Relaxed structures from a DFT study of the etch step (*O)3Si(SH) + H2O(g) → (*O)3Si(OH) + H2S(g) (H2O replacing SH) on α-cristobalite SiO2(101) with 4.9 single silanols per nm²

They can include metastable forms, forms that only their symmetry keeps from distorting, and reference structures, such as a clean host or a free molecule. Many lattices were held, and may come from another functional. Learned potentials proposed many of the starting structures, and made any amorphous part.

A slab (18 H, 64 O, 1 S and 32 Si atoms), relaxed in r2SCAN+rVV10 with the first 40 atoms held:
115
Lattice="12.8567 0 0 -2.0524 12.6918 0 0 0 25" pbc="T T F"
H 7.08 2.814 6
H 3.353 5.987 6
H -0.375 9.16 6
H 8.755 12.333 6
H 1.73 0.184 6.474
H 10.859 3.357 6.474
H 7.132 6.53 6.474
H 3.405 9.703 6.474
O 5.86 1.102 7.332
O 2.133 4.275 7.332
O 11.262 7.448 7.332
O 7.535 10.621 7.332
Si 6.589 2.542 7.355
Si 2.862 5.715 7.355
Si -0.866 8.888 7.355
Si 8.264 12.061 7.355
Si 2.254 0.295 7.843
O 9.267 0.518 7.774
Si 11.383 3.467 7.843
O 5.539 3.691 7.774
Si 7.656 6.64 7.843
O 1.812 6.864 7.774
Si 3.929 9.813 7.843
O 10.941 10.037 7.774
O 0 2.816 7.898
O 9.129 5.989 7.898
O 5.402 9.162 7.898
O 1.675 12.335 7.898
Si 5.232 0.017 8.345
O 2.383 1.84 8.29
Si 1.505 3.19 8.345
O 11.512 5.013 8.29
Si 10.634 6.363 8.345
O 7.785 8.186 8.29
Si 6.907 9.536 8.345
O 4.058 11.358 8.29
O 7.806 2.577 8.414
O 4.078 5.75 8.414
O 0.351 8.923 8.414
O 9.481 12.096 8.414
Si 9.108 1.724 8.847
Si 1.648 8.062 8.849
O 10.411 2.678 8.865
Si 5.377 4.892 8.853
O 6.681 5.847 8.865
O 2.951 9.02 8.869
Si 10.778 11.239 8.853
O -0.771 12.19 8.867
O 5.266 0.625 9.839
O 1.548 3.836 9.82
O 10.679 7.015 9.817
O 6.892 10.165 9.834
O 5.183 4.307 10.346
O 1.436 7.455 10.333
O 8.927 1.17 10.351
O 10.561 10.686 10.357
O 9.216 5.372 11.237
Si 4.639 0.423 11.308
O 0.15 2.161 11.269
Si 0.916 3.589 11.276
Si 10.021 6.777 11.264
O 5.496 8.53 11.346
Si 6.277 9.945 11.312
O 1.763 11.718 11.349
O 3.638 1.649 11.617
O -0.118 4.783 11.611
O 9.019 7.991 11.6
O 5.281 11.168 11.675
Si 1.969 7.642 11.848
Si 9.461 1.389 11.863
Si 5.713 4.512 11.865
Si 11.086 10.852 11.88
O 7.187 3.874 12.044
O 3.435 7.008 12.035
O -0.299 10.203 12.024
O 10.926 0.743 12.056
O 5.852 6.078 12.233
O 2.087 9.215 12.209
O 9.599 2.953 12.263
O -1.622 12.408 12.309
O 5.804 0.428 12.428
Si 12.466 1.104 12.377
O 2.087 3.626 12.388
Si 8.714 4.301 12.35
O 11.192 6.771 12.38
Si 4.96 7.419 12.408
O 7.487 9.984 12.382
Si 1.234 10.571 12.354
O 8.425 0.633 12.838
Si 3.406 2.765 12.773
Si -0.351 5.906 12.758
Si 8.779 9.096 12.763
Si 5.109 12.318 12.818
O 4.689 3.744 12.855
O 0.94 6.885 12.852
O 10.075 10.062 12.863
O 8.976 4.92 13.837
O -0.118 1.714 13.866
O 5.143 7.955 13.917
O 1.47 11.008 13.916
H 8.633 5.802 14.031
H 12.423 2.607 14.056
O 3.153 2.026 14.199
O -0.597 5.168 14.188
O 8.508 8.314 14.165
H 1.275 11.91 14.195
H 4.346 8.263 14.403
H 2.225 1.986 14.462
H 11.334 5.155 14.467
H 7.615 8.421 14.518
H 3.777 11.052 14.582
S 5.005 11.56 14.777
H 2.26 9.379 14.857
H 2.172 7.881 15.179
O 2.787 8.623 15.159
